Relaxed surfaces of Hf2N2ScC (P4/nmm)

Miller indices refer to the conventional cell with roughly a = 3.2 Å, c = 13.7 Å. A slab's termination, or an adsorbate's site, needn't be the most stable one. Unless it was free, the lattice is the bulk crystal's, which may come from another functional.

A (001) slab (2 C, 4 Hf, 4 N and 2 Sc atoms), relaxed in RPBE with the first 6 atoms held:
12
Lattice="3.2555 0 0 0 3.2555 0 0 0 26.5462" pbc="T T F"
N 0.814 0.814 6.317
Sc 2.442 2.442 6.342
Sc 0.814 0.814 8.496
N 2.442 2.442 8.527
N 0.814 0.814 10.77
Hf 2.442 2.442 10.806
Hf 0.814 0.814 13.119
C 2.442 2.442 13.079
Hf 2.442 2.442 15.378
C 0.814 0.814 15.497
Hf 0.814 0.814 17.643
N 2.442 2.442 17.802

A (001) slab with H added as an adsorbate (8 C, 1 H, 16 Hf, 16 N and 8 Sc atoms), relaxed in RPBE with the first 24 atoms held:
49
Lattice="6.5109 0 0 0 6.5109 0 0 0 26.5462" pbc="T T F"
N 0.814 0.814 6.317
N 4.069 0.814 6.317
Sc 2.442 2.442 6.342
Sc 5.697 2.442 6.342
N 0.814 4.069 6.317
N 4.069 4.069 6.317
Sc 2.442 5.697 6.342
Sc 5.697 5.697 6.342
Sc 0.814 0.814 8.496
Sc 4.069 0.814 8.496
N 2.442 2.442 8.527
N 5.697 2.442 8.527
Sc 0.814 4.069 8.496
Sc 4.069 4.069 8.496
N 2.442 5.697 8.527
N 5.697 5.697 8.527
N 0.814 0.814 10.77
N 4.069 0.814 10.77
Hf 2.442 2.442 10.806
Hf 5.697 2.442 10.806
N 0.814 4.069 10.77
N 4.069 4.069 10.77
Hf 2.442 5.697 10.806
Hf 5.697 5.697 10.806
Hf 0.814 0.814 13.115
Hf 4.069 0.814 13.12
C 2.443 2.443 13.082
C 5.695 2.443 13.082
Hf 0.814 4.069 13.12
Hf 4.069 4.069 13.13
C 2.443 5.695 13.082
C 5.695 5.695 13.082
Hf 2.426 2.426 15.396
Hf 5.712 2.426 15.396
Hf 2.426 5.712 15.396
Hf 5.712 5.712 15.396
C 0.814 0.814 15.483
C 4.069 0.814 15.51
C 0.814 4.069 15.51
C 4.069 4.069 15.488
Hf 4.069 4.069 17.63
Hf 4.069 0.814 17.664
Hf 0.814 4.069 17.664
Hf 0.814 0.814 17.844
N 2.458 2.458 17.771
N 5.681 2.458 17.771
N 2.458 5.681 17.771
N 5.681 5.681 17.771
H 0.814 0.814 19.771

A (001) slab with H added as an adsorbate (8 C, 1 H, 16 Hf, 16 N and 8 Sc atoms), relaxed in RPBE with the first 24 atoms held:
49
Lattice="6.5109 0 0 0 6.5109 0 0 0 26.5462" pbc="T T F"
N 2.442 2.442 6.232
N 5.697 2.442 6.232
N 2.442 5.697 6.232
N 5.697 5.697 6.232
Hf 0.814 0.814 6.391
Hf 4.069 0.814 6.391
Hf 0.814 4.069 6.391
Hf 4.069 4.069 6.391
C 0.814 0.814 8.537
C 4.069 0.814 8.537
C 0.814 4.069 8.537
C 4.069 4.069 8.537
Hf 2.442 2.442 8.654
Hf 5.697 2.442 8.654
Hf 2.442 5.697 8.654
Hf 5.697 5.697 8.654
Hf 0.814 0.814 10.908
Hf 4.069 0.814 10.908
Hf 0.814 4.069 10.908
Hf 4.069 4.069 10.908
C 2.442 2.442 10.957
C 5.697 2.442 10.957
C 2.442 5.697 10.957
C 5.697 5.697 10.957
Hf 2.442 2.442 13.206
Hf 5.697 2.442 13.206
Hf 2.442 5.697 13.206
Hf 5.697 5.697 13.206
N 0.814 0.814 13.285
N 4.07 0.814 13.273
N 0.814 4.07 13.273
N 4.07 4.07 13.263
Sc 0.814 0.814 15.501
Sc 4.069 0.814 15.528
N 2.435 2.435 15.527
N 5.704 2.435 15.527
Sc 0.814 4.069 15.528
Sc 4.069 4.069 15.483
N 2.435 5.704 15.527
N 5.704 5.704 15.527
N 4.069 0.814 17.734
Sc 2.49 2.49 17.665
Sc 5.649 2.49 17.665
N 0.814 4.069 17.734
N 4.069 4.069 17.73
Sc 2.49 5.649 17.665
Sc 5.649 5.649 17.665
N 0.814 0.814 17.869
H 0.813 0.813 18.906
